Relaxed point defects in InAs (P63mc)

Each is one defect in a periodic cell, named by the atoms that it adds and removes. Nearby atoms may have rearranged, and its site needn't be the most stable one. Unless it was free, the lattice is the bulk crystal's, which may come from another functional.

Mg in place of one In atom (As24In23Mg, charge +1), loosely relaxed in r2SCAN:
48
Lattice="8.6226 0 -7.0811 -4.3113 7.4674 -7.0811 4.3113 7.4674 7.0811" pbc="T T T"
In 4.357 4.99 -10.65
In 2.152 8.729 -10.501
As 4.305 4.908 -8.002
As 6.416 8.674 -7.977
As 1.979 8.682 -7.884
In 2.165 6.182 -7.051
In 4.185 9.897 -7.07
In 8.568 9.926 -7.099
In 6.321 6.231 -6.998
In 6.405 13.661 -7.026
Mg 8.139 2.299 -6.786
As 8.659 9.983 -4.465
As 4.354 2.519 -4.428
As 2.239 6.214 -4.427
As 6.574 6.231 -4.404
As 0.021 10.003 -4.426
As 4.318 9.968 -4.427
As 6.512 13.727 -4.389
As 8.587 2.489 -4.308
As -2.058 6.245 -4.327
In 0.133 4.88 -3.597
In 2.163 8.71 -3.578
In 6.513 8.756 -3.587
In 4.35 12.473 -3.568
In 2.135 1.436 -3.519
In 4.407 4.995 -3.53
In 8.723 4.965 -3.489
In -2.143 8.793 -3.546
As 1.78 2.116 -0.958
As 0.461 4.405 -1.009
As 4.483 5.09 -0.889
As 2.047 8.618 -0.94
As 10.598 8.601 -0.939
As 6.421 8.725 -0.942
As -0.063 12.441 -0.903
As 4.349 12.378 -0.916
As 8.62 4.919 -0.846
In 4.212 9.839 -0.09
In 4.205 2.658 0.009
In 2.24 6.133 -0.043
In 8.545 9.902 0.009
In 6.571 6.308 0.093
In 2.158 13.24 0.183
As 4.254 9.919 2.528
As 2.197 6.211 2.615
As 6.524 6.351 2.751
In 4.378 5.031 3.513
In 2.153 8.685 3.526

Mg in place of one In atom (As48In47Mg, charge -1), relaxed in r2SCAN:
96
Lattice="0 0 14.1623 12.9339 7.4674 0 0 14.9347 0" pbc="T T T"
In 4.304 9.95 -0.001
Mg 12.928 9.954 0.002
As 0.008 2.496 2.608
As 2.149 6.225 2.645
As 6.472 6.228 2.649
As 10.784 6.242 2.643
As 0.008 9.965 2.649
As 8.641 9.954 2.644
As 2.166 13.711 2.644
As 6.477 13.696 2.649
As 10.8 13.693 2.646
As 4.309 17.421 2.645
As 4.319 9.963 2.656
As 8.63 17.431 2.655
In 2.121 1.272 3.547
In 0.003 4.939 3.548
In 4.303 4.978 3.523
In 8.632 4.99 3.536
In 2.157 8.708 3.538
In 6.48 8.719 3.536
In 10.819 8.738 3.545
In 8.636 12.445 3.524
In 0.003 12.463 3.524
In 4.308 12.459 3.537
In 6.462 16.187 3.537
In 10.784 16.176 3.537
As 2.148 1.24 6.203
As 4.301 4.972 6.183
As 8.615 4.974 6.193
As 2.147 8.706 6.194
As 6.46 8.707 6.192
As 10.771 8.707 6.2
As 4.304 12.441 6.194
As 8.618 12.439 6.184
As 12.925 12.44 6.203
As 6.458 16.174 6.194
As 10.771 16.174 6.193
As 12.926 19.912 6.184
In 4.303 2.485 7.087
In 2.148 6.215 7.088
In 6.457 6.216 7.081
In 10.774 6.22 7.086
In 4.306 9.951 7.082
In 8.621 9.951 7.086
In 12.928 9.951 7.108
In 2.15 13.687 7.087
In 6.466 13.684 7.082
In 10.773 13.684 7.087
In 8.617 17.419 7.082
In 12.928 17.425 7.082
As 4.314 2.494 9.735
As 2.162 6.224 9.735
As 6.472 6.227 9.734
As 10.787 6.231 9.734
As 0.009 9.965 9.734
As 4.318 9.962 9.733
As 8.634 9.963 9.734
As 2.161 13.698 9.733
As 6.476 13.695 9.734
As 10.786 13.693 9.735
As 8.631 17.43 9.733
As 0.007 2.495 9.752
In 4.311 4.98 10.632
In 8.628 4.985 10.622
In 2.158 8.712 10.622
In 6.474 8.718 10.621
In 8.627 12.449 10.633
In 0.003 12.454 10.633
In 4.311 12.453 10.622
In 6.467 16.186 10.622
In 10.782 16.181 10.622
In 0.002 4.988 10.661
In 10.776 8.714 10.661
In 2.162 16.181 10.661
As 2.111 1.263 13.286
As 4.292 4.969 13.282
As 8.613 4.972 13.273
As 2.148 8.714 13.273
As 6.454 8.709 13.273
As 10.81 8.734 13.286
As 4.306 12.435 13.274
As 8.625 12.437 13.282
As 12.925 12.4 13.286
As 6.463 16.176 13.273
As 10.765 16.18 13.273
As 12.926 19.923 13.283
In 2.11 6.212 14.141
In 10.761 6.26 14.139
In 8.644 9.924 14.139
In 2.165 13.727 14.139
In 10.813 13.679 14.141
In 4.278 17.392 14.142
In 6.454 6.216 14.152
In 6.468 13.682 14.152
In 8.614 17.421 14.16
In 12.926 17.431 14.153

Hg in place of one In atom (As24HgIn23, charge -1), relaxed in r2SCAN:
48
Lattice="8.6226 0 -7.0811 -4.3113 7.4674 -7.0811 4.3113 7.4674 7.0811" pbc="T T T"
In 4.346 5.005 -10.622
In 2.212 8.747 -10.609
In 6.475 8.741 -10.606
As 4.295 4.955 -7.966
As 2.137 8.689 -7.956
As 6.444 8.694 -7.953
Hg 8.58 2.46 -7.068
In 2.134 6.194 -7.083
In 6.467 6.192 -7.089
In -0.041 9.91 -7.089
In 4.284 9.932 -7.079
In 8.594 9.948 -7.084
As 4.348 2.501 -4.442
As 8.652 2.506 -4.421
As 2.185 6.239 -4.431
As 6.503 6.229 -4.428
As -2.132 6.251 -4.444
As 0.018 9.968 -4.427
As 4.341 9.973 -4.425
As 8.648 9.977 -4.431
As 6.493 13.716 -4.427
In 2.205 1.264 -3.521
In 0.022 5.015 -3.524
In 4.347 4.988 -3.54
In 8.662 4.968 -3.524
In 2.184 8.734 -3.54
In 6.502 8.72 -3.54
In 4.346 12.467 -3.54
As 2.127 1.239 -0.893
As -0.025 4.953 -0.895
As 4.275 4.952 -0.884
As 8.59 4.958 -0.872
As 2.133 8.708 -0.887
As 6.425 8.693 -0.886
As 10.749 8.691 -0.895
As -0.029 12.442 -0.889
As 4.287 12.422 -0.886
In 2.096 6.201 -0.021
In 6.425 6.196 -0.002
In 10.735 6.226 -0.007
In 4.279 9.939 0.022
In 8.604 9.909 -0.02
In 2.134 13.701 -0.023
As 2.172 6.237 2.638
As 6.49 6.241 2.651
As 4.339 9.976 2.668
In 4.334 4.997 3.536
In 2.181 8.72 3.557

Hg in place of one In atom (As24HgIn23, charge +1), loosely relaxed in r2SCAN:
48
Lattice="8.6226 0 -7.0811 -4.3113 7.4674 -7.0811 4.3113 7.4674 7.0811" pbc="T T T"
In 4.347 4.986 -10.639
In 2.138 8.735 -10.475
As 4.353 4.93 -7.995
As 6.443 8.522 -7.963
As 1.963 8.693 -7.861
In 6.65 5.935 -7.112
In 2.21 6.196 -7.056
In 4.232 9.829 -7.089
In 8.532 9.899 -7.123
In 6.406 13.642 -7.031
Hg 7.897 2.124 -6.547
As 6.56 6.237 -4.476
As 8.661 9.99 -4.484
As 4.349 2.515 -4.428
As 2.261 6.233 -4.426
As -2.09 6.265 -4.375
As 0.041 10.008 -4.432
As 4.344 9.986 -4.444
As 6.523 13.749 -4.396
As 8.611 2.554 -4.16
In 0.111 4.947 -3.645
In 2.197 8.729 -3.585
In 6.523 8.743 -3.616
In 4.361 12.489 -3.582
In 4.429 4.995 -3.543
In 8.687 5.089 -3.46
In -2.09 8.786 -3.515
In 2.146 1.452 -3.443
As 0.387 4.551 -1.02
As 10.487 8.576 -1
As 6.403 8.688 -0.968
As 1.657 2.141 -0.888
As 4.474 5.068 -0.892
As 2.06 8.654 -0.946
As -0.075 12.42 -0.915
As 4.383 12.396 -0.929
As 8.615 4.887 -0.827
In 4.228 9.865 -0.102
In 4.143 2.643 0.005
In 2.259 6.179 -0.047
In 8.469 9.938 0.002
In 6.556 6.285 0.113
In 2.159 13.232 0.14
As 4.313 9.968 2.517
As 2.207 6.243 2.614
As 6.518 6.37 2.771
In 4.373 5.034 3.51
In 2.204 8.743 3.457

B in place of one As atom (As23BIn24), relaxed in r2SCAN:
48
Lattice="8.6226 0 -7.0811 -4.3113 7.4674 -7.0811 4.3113 7.4674 7.0811" pbc="T T T"
In 4.33 4.997 -10.65
In 6.156 8.848 -10.711
As 4.343 4.973 -7.986
As 2.188 8.735 -8.012
As 6.459 8.721 -8.025
In 4.354 2.484 -7.064
In 2.199 6.242 -7.1
In 6.504 6.249 -7.082
In -2.14 6.262 -7.068
In 4.343 9.967 -7.03
In 8.627 2.5 -6.726
B 8.661 2.513 -4.455
As 4.41 2.483 -4.413
As 2.162 6.232 -4.444
As 6.536 6.211 -4.426
As -2.139 6.298 -4.419
As -0.067 9.944 -4.439
As 4.315 9.986 -4.388
As 8.639 9.967 -4.445
As 6.508 13.787 -4.433
In 6.761 1.414 -3.602
In 8.587 4.646 -3.638
In 4.333 4.996 -3.571
In 2.187 1.26 -3.515
In -0.017 4.986 -3.525
In 2.111 8.72 -3.535
In 6.487 8.698 -3.536
In 4.34 12.495 -3.535
As 2.109 1.289 -0.874
As -0.001 4.915 -0.878
As 4.319 4.992 -0.906
As 8.646 4.959 -0.946
As 2.163 8.702 -0.888
As 6.493 8.706 -0.887
As 10.845 8.741 -0.881
As 0.021 12.455 -0.91
As 4.322 12.473 -0.893
In 4.325 2.487 -0.014
In 2.143 6.202 0.012
In 6.509 6.198 -0.02
In 10.791 6.233 -0.007
In -0.005 9.96 -0.022
In 4.334 9.967 -0.018
As 6.481 6.242 2.636
As 4.339 9.96 2.63
As 2.103 6.183 2.662
In 4.297 4.972 3.516
In 2.166 8.69 3.548

B in place of one As atom (As23BIn24, charge -1, atomic moments summing to 0.6 μB), relaxed in r2SCAN:
48
Lattice="8.6226 0 -7.0811 -4.3113 7.4674 -7.0811 4.3113 7.4674 7.0811" pbc="T T T"
In 6.161 8.86 -10.722
In 4.327 4.991 -10.649
As 4.312 4.961 -7.98
As 2.163 8.722 -8.015
As 6.433 8.702 -8.024
In -2.172 6.24 -7.062
In 2.164 6.234 -7.097
In 6.471 6.229 -7.082
In -0.011 9.931 -7.089
In 8.582 9.941 -7.101
In 4.31 9.949 -7.042
In 8.611 2.489 -6.72
As 4.399 2.473 -4.407
B 8.642 2.499 -4.443
As 2.159 6.227 -4.435
As 6.532 6.197 -4.424
As -2.147 6.29 -4.408
As -0.067 9.93 -4.428
As 4.316 9.975 -4.39
As 8.638 9.956 -4.439
As 6.498 13.771 -4.425
In 6.771 1.412 -3.621
In 8.606 4.637 -3.649
In 4.339 4.987 -3.568
In 2.195 1.256 -3.512
In -0.014 4.989 -3.521
In 2.123 8.721 -3.536
In 6.489 8.688 -3.539
In 4.345 12.486 -3.534
As 2.089 1.272 -0.864
As -0.024 4.905 -0.871
As 8.62 4.947 -0.945
As 4.293 4.973 -0.897
As 2.138 8.698 -0.882
As 6.467 8.693 -0.882
As 10.825 8.729 -0.868
As -0.009 12.442 -0.901
As 4.299 12.454 -0.884
In 2.116 6.194 0.011
In 6.479 6.181 -0.017
In 10.751 6.218 -0.004
In 4.306 9.949 -0.004
In 8.636 9.934 0.018
As 6.475 6.231 2.646
As 4.335 9.954 2.648
As 2.101 6.181 2.668
In 4.299 4.966 3.515
In 2.172 8.684 3.561

B in place of one As atom (As47BIn48, charge -2), relaxed in r2SCAN:
96
Lattice="0 0 14.1623 12.9339 7.4674 0 0 14.9347 0" pbc="T T T"
In 2.118 6.2 0.026
In 6.45 6.214 0.002
In 10.771 6.253 0.026
In 8.647 9.931 0.025
In 4.302 9.951 0.012
In 2.15 13.721 0.026
In 6.465 13.677 0.003
In 10.8 13.667 0.024
In 4.275 17.4 0.024
In 8.614 17.417 0.007
In 12.924 17.428 0.002
In 12.925 9.949 0.387
B 0.006 2.493 2.658
As 4.246 2.459 2.675
As 2.095 6.183 2.675
As 6.468 6.225 2.657
As 10.789 6.302 2.676
As 8.695 9.925 2.675
As -0.001 9.957 2.658
As 4.315 9.96 2.669
As 6.467 13.692 2.658
As 10.84 13.652 2.673
As 2.152 13.764 2.675
As 8.624 17.426 2.663
In 1.845 1.419 3.418
In 11.089 8.896 3.419
In 12.928 12.091 3.416
In 4.285 4.966 3.498
In 8.653 5.004 3.526
In 2.149 8.675 3.527
In 6.503 8.728 3.53
In 8.642 12.433 3.498
In 4.278 12.472 3.532
In 10.779 16.14 3.528
In 6.428 16.196 3.527
In 12.931 19.938 3.498
As 2.125 1.254 6.127
As 10.794 8.719 6.123
As 12.922 12.414 6.122
As 4.295 4.97 6.174
As 8.621 4.976 6.192
As 2.14 8.694 6.193
As 6.466 8.708 6.196
As 4.29 12.444 6.198
As 8.614 12.436 6.175
As 6.448 16.175 6.194
As 10.768 16.159 6.194
As 12.924 19.91 6.175
In 4.265 2.472 7.062
In 2.115 6.186 7.064
In 6.452 6.21 7.073
In 10.781 6.259 7.06
In 4.3 9.947 7.076
In 8.658 9.937 7.061
In 12.928 9.952 7.097
In 2.136 13.729 7.064
In 6.464 13.678 7.075
In 10.801 13.651 7.063
In 8.615 17.415 7.075
In 12.923 17.425 7.074
As 0.012 2.498 9.747
As 4.307 2.492 9.728
As 2.155 6.221 9.73
As 6.474 6.227 9.734
As 10.794 6.244 9.726
As 0.011 9.968 9.735
As 4.323 9.965 9.736
As 8.647 9.958 9.727
As 2.162 13.711 9.729
As 6.482 13.696 9.736
As 10.8 13.689 9.729
As 8.633 17.432 9.735
In 4.309 4.98 10.63
In 8.639 4.993 10.627
In 2.162 8.71 10.628
In 6.484 8.721 10.627
In 8.639 12.446 10.631
In 0.007 12.461 10.632
In 4.31 12.461 10.625
In 6.464 16.191 10.626
In 10.786 16.177 10.625
In 2.149 1.258 10.671
In 0.006 4.971 10.671
In 10.798 8.726 10.669
As 2.083 1.275 13.309
As 4.289 4.966 13.281
As 8.62 4.978 13.28
As 2.144 8.698 13.282
As 6.464 8.712 13.28
As 10.833 8.742 13.306
As 4.294 12.443 13.277
As 8.624 12.432 13.282
As 12.925 12.366 13.309
As 6.45 16.176 13.279
As 10.768 16.165 13.277
As 12.924 19.922 13.283

Co in place of one In atom (As24CoIn23, atomic moments summing to 1.9 μB), relaxed in r2SCAN:
48
Lattice="8.6226 0 -7.0811 -4.3113 7.4674 -7.0811 4.3113 7.4674 7.0811" pbc="T T T"
In 4.332 4.994 -10.625
In 6.425 8.743 -10.644
As 4.288 4.969 -7.966
As 2.107 8.725 -7.977
As 6.438 8.691 -7.977
In 4.378 2.478 -7.065
Co 8.597 2.478 -7.071
In 2.128 6.217 -7.081
In 6.491 6.173 -7.109
In -2.186 6.27 -7.078
In 8.611 9.933 -7.083
In 4.291 9.96 -7.065
As 8.644 2.506 -4.65
As 4.319 2.485 -4.406
As -2.124 6.234 -4.418
As 2.15 6.218 -4.421
As 6.491 6.227 -4.445
As 0.002 9.956 -4.442
As 4.33 9.971 -4.414
As 8.661 9.96 -4.422
As 6.491 13.72 -4.444
In 6.537 1.29 -3.558
In 8.636 4.928 -3.564
In 4.332 4.99 -3.55
In 2.149 1.256 -3.46
In 0.008 4.964 -3.461
In 2.162 8.71 -3.542
In 6.505 8.712 -3.545
In 0.011 12.443 -3.545
In 4.333 12.476 -3.543
As 4.281 4.968 -0.894
As 8.625 4.992 -0.899
As 2.136 8.653 -0.89
As 6.502 8.7 -0.891
As -0.006 12.427 -0.889
As 4.272 12.449 -0.893
As 1.918 1.326 -0.811
As -0.037 4.739 -0.812
As 10.963 8.818 -0.831
In 4.213 2.47 -0.015
In 2.089 6.15 0.013
In 6.453 6.209 0.009
In 10.806 6.276 -0.02
In 4.31 9.936 -0.023
As 4.344 9.972 2.623
As 2.161 6.24 2.67
As 6.476 6.246 2.659
In 2.215 8.736 3.589

Co in place of one In atom (As24CoIn23, charge +2, atomic moments summing to 1.9 μB), relaxed in r2SCAN:
48
Lattice="8.6226 0 -7.0811 -4.3113 7.4674 -7.0811 4.3113 7.4674 7.0811" pbc="T T T"
In 4.313 4.987 -10.62
As 4.285 4.97 -7.965
As 2.121 8.726 -7.996
As 6.438 8.701 -8.005
In 4.384 2.478 -7.062
Co 8.612 2.488 -7.058
In 2.14 6.231 -7.079
In 6.488 6.187 -7.106
In -2.171 6.264 -7.073
In 8.626 9.927 -7.072
In 4.303 9.969 -7.073
As 8.629 2.523 -4.658
As 0.012 9.957 -4.455
As 6.482 13.71 -4.456
As 4.301 2.49 -4.404
As -2.122 6.224 -4.406
As 2.139 6.217 -4.417
As 6.48 6.244 -4.45
As 4.322 9.971 -4.424
As 8.661 9.956 -4.412
In 6.503 1.276 -3.585
In 8.62 4.954 -3.573
In -2.183 8.739 -3.594
In 2.139 1.24 -3.462
In 0.011 4.929 -3.463
In 4.321 4.99 -3.542
In 2.154 8.701 -3.541
In 6.483 8.719 -3.536
In -0.001 12.43 -3.536
In 4.311 12.463 -3.546
As 4.292 4.973 -0.893
As 8.627 4.99 -0.912
As 2.139 8.654 -0.891
As 6.503 8.705 -0.891
As 0.001 12.417 -0.881
As 4.28 12.449 -0.895
As 1.907 1.332 -0.795
As -0.03 4.74 -0.778
As 10.984 8.827 -0.801
In 4.234 2.475 -0.031
In 2.115 6.161 0.024
In 6.466 6.217 0.007
In 10.811 6.269 -0.029
In 4.322 9.937 -0.025
As 4.339 9.959 2.627
As 2.166 6.246 2.678
As 6.466 6.239 2.66
In 2.211 8.731 3.598

Co in place of one In atom (As24CoIn23, charge -2, atomic moments summing to 1.9 μB), relaxed in r2SCAN:
48
Lattice="8.6226 0 -7.0811 -4.3113 7.4674 -7.0811 4.3113 7.4674 7.0811" pbc="T T T"
In 6.388 8.788 -10.657
In 4.335 5.006 -10.625
As 4.296 4.95 -7.962
As 2.124 8.703 -7.978
As 6.428 8.701 -7.982
In 2.133 6.2 -7.089
In 6.499 6.176 -7.126
In -2.18 6.26 -7.088
In 8.583 9.948 -7.084
In 4.279 9.951 -7.073
As 8.624 2.501 -4.707
As 4.333 2.493 -4.424
As 2.155 6.226 -4.422
As 6.509 6.218 -4.448
As -2.122 6.254 -4.417
As -0.004 9.963 -4.444
As 4.329 9.967 -4.412
As 8.664 9.964 -4.416
As 6.486 13.723 -4.445
In 6.569 1.31 -3.572
In 8.653 4.883 -3.565
In 2.187 1.269 -3.459
In 4.344 4.993 -3.546
In 2.156 8.723 -3.535
In 6.505 8.705 -3.539
In 4.342 12.475 -3.541
In 0.01 4.983 -3.44
In 10.824 8.729 -3.414
As 4.261 4.959 -0.88
As 8.62 4.98 -0.893
As 2.115 8.669 -0.877
As 6.467 8.696 -0.879
As -0.026 12.45 -0.879
As 4.278 12.42 -0.883
As 1.977 1.296 -0.821
As -0.044 4.745 -0.801
As 11.002 8.86 -0.772
In 4.218 2.431 -0.037
Co 0.06 2.481 -0.045
In 2.041 6.147 0.001
In 6.435 6.189 -0.011
In 10.757 6.328 -0.046
In 4.284 9.919 0.012
In 8.691 9.89 -0.02
As 2.154 6.25 2.671
As 6.481 6.252 2.656
As 4.335 9.967 2.663
In 4.324 4.991 3.536

Co in place of one In atom (As24CoIn23, charge -4), loosely relaxed in r2SCAN:
48
Lattice="8.6226 0 -7.0811 -4.3113 7.4674 -7.0811 4.3113 7.4674 7.0811" pbc="T T T"
In 4.346 5.022 -10.642
In 6.37 8.821 -10.629
As 4.319 4.931 -7.978
As 6.44 8.644 -7.955
As 2.113 8.669 -7.981
In 6.589 6.082 -7.156
Co 8.594 2.444 -7.052
In 2.15 6.175 -7.1
In -2.197 6.386 -7.123
In 4.27 9.904 -7.079
In 8.573 9.977 -7.112
As 8.645 2.49 -4.808
As 4.358 2.489 -4.461
As 6.533 6.208 -4.466
As -0.011 9.98 -4.452
As 6.5 13.734 -4.467
As 2.183 6.233 -4.435
As -2.12 6.292 -4.439
As 4.335 9.979 -4.419
As 8.664 9.981 -4.446
In 6.612 1.328 -3.577
In 8.67 4.841 -3.583
In 4.369 4.981 -3.557
In 2.151 8.744 -3.556
In 6.508 8.698 -3.564
In 4.354 12.499 -3.549
In 2.192 1.317 -3.418
In 0.007 5 -3.428
In 10.835 8.733 -3.433
As 8.611 4.932 -0.913
As 4.267 4.953 -0.893
As 2.083 8.673 -0.907
As 6.436 8.692 -0.909
As -0.015 12.484 -0.895
As 4.251 12.453 -0.891
As 1.813 1.461 -0.767
As 0.003 4.524 -0.789
As 11.089 8.902 -0.775
In 4.182 2.407 -0.061
In 10.734 6.349 -0.089
In 8.704 9.846 -0.072
In 2.001 6.111 -0.049
In 6.441 6.178 -0.031
In 4.246 9.929 -0.021
As 2.151 6.248 2.638
As 6.499 6.287 2.645
As 4.339 9.988 2.623
In 4.335 5.015 3.517

Co in place of one In atom (As24CoIn23, charge -3, atomic moments summing to 1.1 μB), relaxed in r2SCAN:
48
Lattice="8.6226 0 -7.0811 -4.3113 7.4674 -7.0811 4.3113 7.4674 7.0811" pbc="T T T"
In 4.348 5.013 -10.629
In 6.404 8.779 -10.605
As 4.303 4.948 -7.967
As 2.085 8.701 -7.955
As 6.439 8.662 -7.941
In 6.549 6.115 -7.131
In 2.129 6.19 -7.103
In -2.2 6.349 -7.125
In 4.271 9.935 -7.069
In 8.591 9.951 -7.089
Co 8.629 2.518 -6.973
As 8.623 2.47 -4.638
As 6.528 6.21 -4.451
As 4.34 2.491 -4.448
As 2.18 6.226 -4.44
As -2.131 6.277 -4.445
As -0.012 9.968 -4.441
As 4.335 9.964 -4.406
As 8.676 9.973 -4.425
As 6.496 13.726 -4.446
In 6.544 1.299 -3.54
In 8.664 4.879 -3.548
In 0.008 5 -3.473
In 4.361 4.985 -3.55
In 2.152 8.723 -3.546
In 6.52 8.704 -3.546
In 4.347 12.48 -3.545
In 2.18 1.294 -3.436
In 10.84 8.729 -3.426
As 4.271 4.953 -0.882
As 8.63 4.971 -0.882
As 2.107 8.644 -0.89
As 6.483 8.697 -0.888
As 4.251 12.439 -0.89
As -0.018 12.455 -0.887
As 1.833 1.406 -0.799
As -0.024 4.631 -0.841
As 11.072 8.879 -0.781
In 10.768 6.346 -0.054
In 4.153 2.42 -0.04
In 2.019 6.107 -0.028
In 6.444 6.186 -0.008
In 4.28 9.921 -0.016
In 8.73 9.878 -0.045
As 4.338 9.98 2.633
As 2.152 6.245 2.65
As 6.49 6.266 2.659
In 4.327 5.001 3.53

Co in place of one In atom (As24CoIn23, charge -1, atomic moments summing to 2.6 μB), relaxed in r2SCAN:
48
Lattice="8.6226 0 -7.0811 -4.3113 7.4674 -7.0811 4.3113 7.4674 7.0811" pbc="T T T"
In 4.339 5.001 -10.626
In 6.434 8.759 -10.647
As 4.289 4.956 -7.964
As 2.115 8.71 -7.982
As 6.437 8.684 -7.977
Co 8.591 2.475 -7.074
In 2.128 6.209 -7.085
In 6.494 6.159 -7.116
In -2.189 6.28 -7.085
In 4.28 9.941 -7.074
In 8.596 9.935 -7.087
As 8.645 2.505 -4.631
As 4.323 2.487 -4.417
As -2.118 6.241 -4.417
As 2.161 6.226 -4.421
As 6.503 6.228 -4.445
As 0.009 9.965 -4.442
As 4.334 9.972 -4.416
As 8.666 9.965 -4.424
As 6.491 13.718 -4.445
In 6.548 1.296 -3.571
In 8.655 4.929 -3.565
In 4.345 4.991 -3.55
In 2.168 1.271 -3.456
In 0.022 4.973 -3.463
In 2.168 8.723 -3.541
In 6.509 8.717 -3.547
In 0.021 12.455 -3.541
In 4.342 12.478 -3.541
As 4.285 4.966 -0.889
As 8.615 4.972 -0.897
As 2.128 8.666 -0.886
As 6.468 8.701 -0.889
As -0.013 12.437 -0.879
As 4.27 12.442 -0.885
As 1.948 1.334 -0.808
As -0.02 4.758 -0.815
As 10.93 8.802 -0.813
In 4.217 2.452 -0.029
In 2.08 6.152 -0.002
In 6.444 6.204 0.003
In 10.768 6.274 -0.033
In 4.287 9.933 -0.004
In 8.665 9.912 -0.005
As 4.337 9.969 2.646
As 2.17 6.246 2.663
As 6.483 6.255 2.663
In 2.205 8.731 3.615

Co in place of one In atom (As24CoIn23, charge +1, atomic moments summing to 1.3 μB), relaxed in r2SCAN:
48
Lattice="8.6226 0 -7.0811 -4.3113 7.4674 -7.0811 4.3113 7.4674 7.0811" pbc="T T T"
In 4.326 4.995 -10.625
As 4.288 4.963 -7.961
As 2.114 8.724 -7.989
As 6.435 8.697 -7.999
In 4.374 2.472 -7.061
Co 8.595 2.477 -7.07
In 2.129 6.216 -7.085
In 6.48 6.178 -7.111
In -2.183 6.26 -7.078
In 8.61 9.926 -7.084
In 4.293 9.959 -7.072
As 8.634 2.528 -4.674
As 4.305 2.493 -4.397
As -2.12 6.226 -4.4
As 2.144 6.218 -4.411
As 6.481 6.243 -4.448
As 0.014 9.959 -4.45
As 4.328 9.975 -4.418
As 8.66 9.959 -4.412
As 6.487 13.718 -4.449
In 6.515 1.285 -3.582
In 8.627 4.955 -3.579
In -2.175 8.745 -3.595
In 2.144 1.246 -3.459
In 0.019 4.94 -3.462
In 4.332 4.999 -3.548
In 2.17 8.709 -3.543
In 6.499 8.722 -3.544
In 0.016 12.438 -3.541
In 4.328 12.474 -3.545
As 4.286 4.973 -0.89
As 8.622 4.987 -0.91
As 2.135 8.652 -0.887
As 6.502 8.698 -0.889
As -0.002 12.421 -0.88
As 4.276 12.45 -0.888
As 1.902 1.334 -0.788
As -0.032 4.727 -0.769
As 10.977 8.82 -0.805
In 4.221 2.474 -0.029
In 2.105 6.157 0.023
In 6.458 6.211 0.009
In 10.803 6.258 -0.029
In 4.311 9.933 -0.032
As 4.343 9.964 2.628
As 2.169 6.244 2.682
As 6.475 6.244 2.664
In 2.217 8.737 3.587
